Relaxed crystal structures

Nb2CrB2 (P4/mbm), relaxed in PBEsol:
{"group": "P4/mbm", "cell": {"a": 5.896, "c": 3.223}, "sites": [["Nb", "4g", 0.1808, 0.6808, 0], ["Cr", "2b", 0, 0, 0.5], ["B", "4h", 0.389, 0.889, 0.5]]}
